Relaxed surfaces of LaCu2Zn9 (I41/amd)

Miller indices refer to the conventional cell with roughly a = 10.6 Å, c = 6.8 Å. A slab's termination, or an adsorbate's site, needn't be the most stable one. Unless it was free, the lattice is the bulk crystal's, which may come from another functional.

A (110) slab (16 Cu, 8 La and 72 Zn atoms), relaxed in RPBE:
96
Lattice="6.8686 0 0 0 15.1658 0 0 0 30.8058" pbc="T T F"
Zn 4.293 13.27 8.045
La 0.859 13.27 8.059
Zn 5.568 0.489 8.334
Zn 3.018 10.885 8.334
Zn 6.267 3.022 8.711
Zn 2.319 8.352 8.711
Zn 1.289 1.201 8.904
Zn 0.428 10.173 8.904
Zn 3.702 2.363 9.093
Zn 4.883 9.011 9.093
Cu 5.231 11.448 9.636
Cu 3.354 15.092 9.636
Cu 1.602 3.607 9.841
Cu 0.116 7.767 9.841
Zn 6.473 5.191 10.143
Zn 2.113 6.184 10.143
Zn 2.967 12.592 10.388
Zn 5.619 13.948 10.388
Zn 3.878 4.368 10.821
Zn 4.708 7.006 10.821
Zn 0.459 11.922 11.01
Zn 1.259 14.618 11.01
Zn 2.519 1.895 11.689
La 5.969 1.887 11.664
La 2.617 9.488 11.664
Zn 6.067 9.479 11.689
Zn 4.73 11.92 12.216
Zn 3.855 14.62 12.216
Zn 1.245 4.389 12.273
Zn 0.472 6.985 12.273
Zn 5.563 5.067 12.829
Zn 3.023 6.307 12.829
Zn 2.175 12.644 12.961
Zn 6.411 13.896 12.961
Cu 3.442 3.79 13.471
Cu 5.144 7.584 13.471
Cu 0.006 11.396 13.536
Cu 1.711 15.144 13.536
Zn 3.873 1.276 14.103
Zn 1.269 2.514 14.099
Zn 0.448 8.861 14.099
Zn 4.713 10.098 14.103
Zn 5.6 3.225 14.749
Zn 2.986 8.149 14.749
Zn 6.419 0.579 14.807
Zn 2.167 10.795 14.807
La 0.859 5.687 15.366
Zn 4.293 5.687 15.377
Zn 0.859 13.27 15.429
La 4.293 13.27 15.44
Zn 2.985 3.212 15.999
Zn 5.601 8.162 15.999
Zn 2.166 0.566 16.057
Zn 6.42 10.808 16.057
Zn 4.703 1.278 16.707
Zn 0.438 2.515 16.702
Zn 1.279 8.859 16.702
Zn 3.883 10.096 16.707
Cu 0.007 0.001 17.335
Cu 5.146 3.813 17.269
Cu 3.44 7.561 17.269
Cu 1.71 11.373 17.335
Zn 2.977 5.061 17.845
Zn 5.609 6.313 17.845
Zn 6.457 12.65 17.977
Zn 2.129 13.89 17.977
Zn 3.907 11.972 18.533
Zn 4.679 14.568 18.533
Zn 0.421 4.337 18.589
Zn 1.296 7.037 18.589
La 2.534 1.905 19.142
Zn 5.953 1.896 19.116
Zn 2.632 9.478 19.116
La 6.052 9.469 19.142
Zn 4.693 4.339 19.796
Zn 3.893 7.035 19.796
Zn 1.274 11.951 19.985
Zn 0.443 14.589 19.985
Zn 2.185 5.009 20.418
Zn 6.401 6.365 20.418
Zn 5.547 12.774 20.663
Zn 3.039 13.766 20.663
Cu 5.036 0.185 20.964
Cu 3.55 11.19 20.964
Cu 6.789 3.866 21.17
Cu 1.797 7.509 21.17
Zn 0.268 1.428 21.713
Zn 1.449 9.946 21.713
Zn 4.723 2.59 21.902
Zn 3.863 8.784 21.902
Zn 2.833 0.769 22.094
Zn 5.753 10.605 22.094
Zn 2.133 3.302 22.471
Zn 6.452 8.072 22.471
La 4.293 5.687 22.747
Zn 0.859 5.687 22.761

A (110) slab with H added as an adsorbate (16 Cu, 1 H, 8 La and 72 Zn atoms), relaxed in RPBE with the first 50 atoms held:
97
Lattice="6.8686 0 0 0 15.1658 0 0 0 30.8058" pbc="T T F"
La 0.859 13.27 6.809
Zn 4.293 13.27 6.795
Zn 5.568 0.489 7.084
Zn 3.018 10.885 7.084
Zn 6.267 3.022 7.461
Zn 2.319 8.352 7.461
Zn 1.289 1.201 7.654
Zn 0.428 10.173 7.654
Zn 3.702 2.363 7.843
Zn 4.883 9.011 7.843
Cu 5.231 11.448 8.386
Cu 3.354 15.092 8.386
Cu 1.602 3.607 8.591
Cu 0.116 7.767 8.591
Zn 6.473 5.191 8.893
Zn 2.113 6.184 8.893
Zn 2.967 12.592 9.138
Zn 5.619 13.948 9.138
Zn 3.878 4.368 9.571
Zn 4.708 7.006 9.571
Zn 0.459 11.922 9.76
Zn 1.259 14.618 9.76
Zn 2.519 1.895 10.439
La 5.969 1.887 10.414
La 2.617 9.488 10.414
Zn 6.067 9.479 10.439
Zn 1.245 4.389 11.023
Zn 0.472 6.985 11.023
Zn 4.73 11.92 10.966
Zn 3.855 14.62 10.966
Zn 5.563 5.067 11.579
Zn 3.023 6.307 11.579
Zn 2.175 12.644 11.711
Zn 6.411 13.896 11.711
Cu 3.442 3.79 12.221
Cu 5.144 7.584 12.221
Cu 0.006 11.396 12.286
Cu 1.711 15.144 12.286
Zn 1.269 2.514 12.849
Zn 0.448 8.861 12.849
Zn 3.873 1.276 12.853
Zn 4.713 10.098 12.853
Zn 5.6 3.225 13.499
Zn 2.986 8.149 13.499
Zn 6.419 0.579 13.557
Zn 2.167 10.795 13.557
La 0.859 5.687 14.116
Zn 4.293 5.687 14.127
Zn 0.859 13.27 14.179
La 4.293 13.27 14.19
Zn 2.99 3.212 14.746
Zn 5.598 8.16 14.746
Zn 2.16 0.573 14.793
Zn 6.418 10.802 14.798
Zn 4.708 1.279 15.443
Zn 1.279 8.852 15.439
Zn 0.437 2.535 15.457
Zn 3.877 10.085 15.455
Cu 5.137 3.813 16.031
Cu 3.438 7.543 16.022
Cu 0.013 0.009 16.08
Cu 1.706 11.364 16.078
Zn 2.968 5.044 16.637
Zn 5.602 6.302 16.598
Zn 6.457 12.653 16.705
Zn 2.127 13.885 16.705
Zn 1.268 7.017 17.306
Zn 3.896 11.967 17.273
Zn 4.69 14.561 17.268
Zn 0.403 4.334 17.39
La 2.547 1.885 17.848
Zn 5.949 1.909 17.856
Zn 2.619 9.465 17.86
La 6.052 9.489 17.874
Zn 4.712 4.351 18.593
Zn 3.897 7.03 18.563
Zn 1.268 11.963 18.711
Zn 0.455 14.595 18.72
Zn 2.162 5.053 19.202
Zn 6.408 6.372 19.215
Zn 5.556 12.772 19.378
Zn 3.053 13.759 19.361
Cu 5.052 0.185 19.691
Cu 3.532 11.207 19.701
Cu 1.762 7.593 19.822
Cu 6.8 3.953 20.063
Zn 0.256 1.451 20.42
Zn 1.424 9.995 20.475
Zn 3.831 8.817 20.636
Zn 4.751 2.592 20.69
Zn 2.849 0.711 20.795
Zn 5.723 10.635 20.833
Zn 2.168 3.212 21.049
Zn 6.402 8.122 21.188
La 4.18 5.732 21.566
Zn 0.913 5.845 21.581
H 2.084 5.742 22.776

A (110) slab with H added as an adsorbate (16 Cu, 1 H, 8 La and 72 Zn atoms), relaxed in RPBE with the first 50 atoms held:
97
Lattice="6.8686 0 0 0 15.1658 0 0 0 30.8058" pbc="T T F"
La 0.859 13.27 6.809
Zn 4.293 13.27 6.795
Zn 5.568 0.489 7.084
Zn 3.018 10.885 7.084
Zn 6.267 3.022 7.461
Zn 2.319 8.352 7.461
Zn 1.289 1.201 7.654
Zn 0.428 10.173 7.654
Zn 3.702 2.363 7.843
Zn 4.883 9.011 7.843
Cu 5.231 11.448 8.386
Cu 3.354 15.092 8.386
Cu 1.602 3.607 8.591
Cu 0.116 7.767 8.591
Zn 6.473 5.191 8.893
Zn 2.113 6.184 8.893
Zn 2.967 12.592 9.138
Zn 5.619 13.948 9.138
Zn 3.878 4.368 9.571
Zn 4.708 7.006 9.571
Zn 0.459 11.922 9.76
Zn 1.259 14.618 9.76
Zn 2.519 1.895 10.439
La 5.969 1.887 10.414
La 2.617 9.488 10.414
Zn 6.067 9.479 10.439
Zn 1.245 4.389 11.023
Zn 0.472 6.985 11.023
Zn 4.73 11.92 10.966
Zn 3.855 14.62 10.966
Zn 5.563 5.067 11.579
Zn 3.023 6.307 11.579
Zn 2.175 12.644 11.711
Zn 6.411 13.896 11.711
Cu 3.442 3.79 12.221
Cu 5.144 7.584 12.221
Cu 0.006 11.396 12.286
Cu 1.711 15.144 12.286
Zn 1.269 2.514 12.849
Zn 0.448 8.861 12.849
Zn 3.873 1.276 12.853
Zn 4.713 10.098 12.853
Zn 5.6 3.225 13.499
Zn 2.986 8.149 13.499
Zn 6.419 0.579 13.557
Zn 2.167 10.795 13.557
La 0.859 5.687 14.116
Zn 4.293 5.687 14.127
Zn 0.859 13.27 14.179
La 4.293 13.27 14.19
Zn 5.597 8.166 14.734
Zn 2.166 0.569 14.806
Zn 2.982 3.205 14.755
Zn 6.423 10.8 14.799
Zn 1.274 8.853 15.442
Zn 3.884 10.094 15.448
Zn 4.703 1.281 15.463
Zn 0.445 2.516 15.453
Cu 5.148 3.823 16
Cu 3.43 7.554 16.007
Cu 0.013 0.005 16.093
Cu 1.713 11.366 16.074
Zn 2.966 5.054 16.607
Zn 5.603 6.322 16.565
Zn 6.464 12.647 16.716
Zn 2.131 13.886 16.721
Zn 0.423 4.344 17.327
Zn 1.294 7.028 17.339
Zn 3.9 11.967 17.28
Zn 4.688 14.56 17.282
La 2.539 1.917 17.949
Zn 5.982 1.881 17.859
Zn 2.627 9.464 17.852
La 6.046 9.463 17.885
Zn 4.709 4.358 18.52
Zn 3.862 7.029 18.538
Zn 1.275 11.922 18.712
Zn 0.473 14.565 18.753
Zn 6.354 6.381 19.111
Zn 2.17 5 19.186
Zn 5.561 12.725 19.371
Zn 3.056 13.709 19.391
Cu 5.068 0.104 19.722
Cu 3.537 11.153 19.705
Cu 6.809 3.84 19.899
Cu 1.771 7.507 19.928
Zn 0.278 1.38 20.499
Zn 4.76 2.504 20.476
Zn 1.428 9.944 20.472
Zn 3.832 8.758 20.682
Zn 2.837 0.674 20.804
Zn 5.723 10.596 20.844
Zn 2.095 3.23 21.188
Zn 6.392 8.088 21.227
Zn 0.693 5.743 21.409
La 4.23 5.605 21.497
H 2.822 3.942 22.525

A (110) slab with H added as an adsorbate (16 Cu, 1 H, 8 La and 72 Zn atoms), relaxed in RPBE with the first 50 atoms held:
97
Lattice="6.8686 0 0 0 15.1658 0 0 0 30.8058" pbc="T T F"
La 0.859 13.27 6.809
Zn 4.293 13.27 6.795
Zn 5.568 0.489 7.084
Zn 3.018 10.885 7.084
Zn 6.267 3.022 7.461
Zn 2.319 8.352 7.461
Zn 1.289 1.201 7.654
Zn 0.428 10.173 7.654
Zn 3.702 2.363 7.843
Zn 4.883 9.011 7.843
Cu 5.231 11.448 8.386
Cu 3.354 15.092 8.386
Cu 1.602 3.607 8.591
Cu 0.116 7.767 8.591
Zn 6.473 5.191 8.893
Zn 2.113 6.184 8.893
Zn 2.967 12.592 9.138
Zn 5.619 13.948 9.138
Zn 3.878 4.368 9.571
Zn 4.708 7.006 9.571
Zn 0.459 11.922 9.76
Zn 1.259 14.618 9.76
Zn 2.519 1.895 10.439
La 5.969 1.887 10.414
La 2.617 9.488 10.414
Zn 6.067 9.479 10.439
Zn 1.245 4.389 11.023
Zn 0.472 6.985 11.023
Zn 4.73 11.92 10.966
Zn 3.855 14.62 10.966
Zn 5.563 5.067 11.579
Zn 3.023 6.307 11.579
Zn 2.175 12.644 11.711
Zn 6.411 13.896 11.711
Cu 3.442 3.79 12.221
Cu 5.144 7.584 12.221
Cu 0.006 11.396 12.286
Cu 1.711 15.144 12.286
Zn 1.269 2.514 12.849
Zn 0.448 8.861 12.849
Zn 3.873 1.276 12.853
Zn 4.713 10.098 12.853
Zn 5.6 3.225 13.499
Zn 2.986 8.149 13.499
Zn 6.419 0.579 13.557
Zn 2.167 10.795 13.557
La 0.859 5.687 14.116
Zn 4.293 5.687 14.127
Zn 0.859 13.27 14.179
La 4.293 13.27 14.19
Zn 2.988 3.21 14.744
Zn 5.601 8.161 14.744
Zn 2.165 0.569 14.798
Zn 6.42 10.802 14.803
Zn 4.702 1.274 15.447
Zn 0.444 2.526 15.442
Zn 1.273 8.851 15.445
Zn 3.88 10.09 15.451
Cu 5.141 3.806 16.032
Cu 3.434 7.546 16.009
Cu 0.017 0.003 16.084
Cu 1.708 11.364 16.079
Zn 2.962 5.051 16.596
Zn 5.606 6.31 16.591
Zn 6.463 12.655 16.723
Zn 2.128 13.882 16.711
Zn 0.411 4.331 17.347
Zn 1.295 7.027 17.345
Zn 3.902 11.968 17.272
Zn 4.694 14.57 17.291
Zn 5.98 1.873 17.841
La 2.531 1.901 17.886
Zn 2.627 9.462 17.853
La 6.046 9.463 17.885
Zn 3.884 7.026 18.54
Zn 4.67 4.318 18.56
Zn 1.262 11.93 18.722
Zn 0.46 14.589 18.758
Zn 6.377 6.369 19.15
Zn 2.17 4.997 19.174
Zn 5.555 12.751 19.385
Zn 3.057 13.7 19.354
Cu 5.023 0.155 19.741
Cu 3.543 11.167 19.696
Cu 6.751 3.877 19.949
Cu 1.798 7.506 19.925
Zn 0.229 1.406 20.5
Zn 1.441 9.942 20.458
Zn 4.693 2.527 20.602
Zn 2.744 0.649 20.749
Zn 3.855 8.786 20.665
Zn 5.743 10.608 20.836
Zn 2.031 3.258 21.152
Zn 6.432 8.091 21.217
Zn 0.795 5.737 21.474
La 4.267 5.668 21.487
H 3.547 3.426 22.026

A (110) slab with H added as an adsorbate (16 Cu, 1 H, 8 La and 72 Zn atoms), relaxed in RPBE with the first 50 atoms held:
97
Lattice="6.8686 0 0 0 15.1658 0 0 0 30.8058" pbc="T T F"
La 0.859 13.27 6.809
Zn 4.293 13.27 6.795
Zn 5.568 0.489 7.084
Zn 3.018 10.885 7.084
Zn 6.267 3.022 7.461
Zn 2.319 8.352 7.461
Zn 1.289 1.201 7.654
Zn 0.428 10.173 7.654
Zn 3.702 2.363 7.843
Zn 4.883 9.011 7.843
Cu 5.231 11.448 8.386
Cu 3.354 15.092 8.386
Cu 1.602 3.607 8.591
Cu 0.116 7.767 8.591
Zn 6.473 5.191 8.893
Zn 2.113 6.184 8.893
Zn 2.967 12.592 9.138
Zn 5.619 13.948 9.138
Zn 3.878 4.368 9.571
Zn 4.708 7.006 9.571
Zn 0.459 11.922 9.76
Zn 1.259 14.618 9.76
Zn 2.519 1.895 10.439
La 5.969 1.887 10.414
La 2.617 9.488 10.414
Zn 6.067 9.479 10.439
Zn 1.245 4.389 11.023
Zn 0.472 6.985 11.023
Zn 4.73 11.92 10.966
Zn 3.855 14.62 10.966
Zn 5.563 5.067 11.579
Zn 3.023 6.307 11.579
Zn 2.175 12.644 11.711
Zn 6.411 13.896 11.711
Cu 3.442 3.79 12.221
Cu 5.144 7.584 12.221
Cu 0.006 11.396 12.286
Cu 1.711 15.144 12.286
Zn 1.269 2.514 12.849
Zn 0.448 8.861 12.849
Zn 3.873 1.276 12.853
Zn 4.713 10.098 12.853
Zn 5.6 3.225 13.499
Zn 2.986 8.149 13.499
Zn 6.419 0.579 13.557
Zn 2.167 10.795 13.557
La 0.859 5.687 14.116
Zn 4.293 5.687 14.127
Zn 0.859 13.27 14.179
La 4.293 13.27 14.19
Zn 2.986 3.217 14.747
Zn 5.599 8.158 14.747
Zn 2.163 0.575 14.794
Zn 6.423 10.799 14.794
Zn 4.71 1.289 15.45
Zn 0.435 2.536 15.448
Zn 1.282 8.839 15.448
Zn 3.875 10.086 15.45
Cu 5.139 3.83 16.024
Cu 3.446 7.544 16.024
Cu 0.014 0.017 16.084
Cu 1.703 11.357 16.084
Zn 2.968 5.058 16.627
Zn 5.618 6.316 16.627
Zn 6.457 12.656 16.7
Zn 2.129 13.884 16.7
Zn 3.894 11.969 17.271
Zn 4.692 14.571 17.271
Zn 0.425 4.349 17.353
Zn 1.292 7.025 17.353
La 2.534 1.883 17.854
Zn 5.96 1.921 17.862
Zn 2.626 9.453 17.862
La 6.051 9.492 17.854
Zn 4.687 4.343 18.579
Zn 3.899 7.032 18.579
Zn 1.265 11.955 18.715
Zn 0.452 14.585 18.715
Zn 2.168 5.038 19.232
Zn 6.418 6.337 19.232
Zn 5.542 12.777 19.362
Zn 3.043 13.764 19.362
Cu 5.054 0.178 19.697
Cu 3.532 11.196 19.697
Cu 6.799 3.854 19.931
Cu 1.787 7.521 19.931
Zn 0.276 1.408 20.452
Zn 1.441 9.966 20.452
Zn 4.757 2.571 20.694
Zn 3.828 8.804 20.694
Zn 2.857 0.72 20.809
Zn 5.729 10.654 20.809
Zn 2.183 3.228 21.098
Zn 6.403 8.146 21.098
Zn 0.859 5.687 21.537
La 4.293 5.687 21.548
H 0.859 5.687 23.132
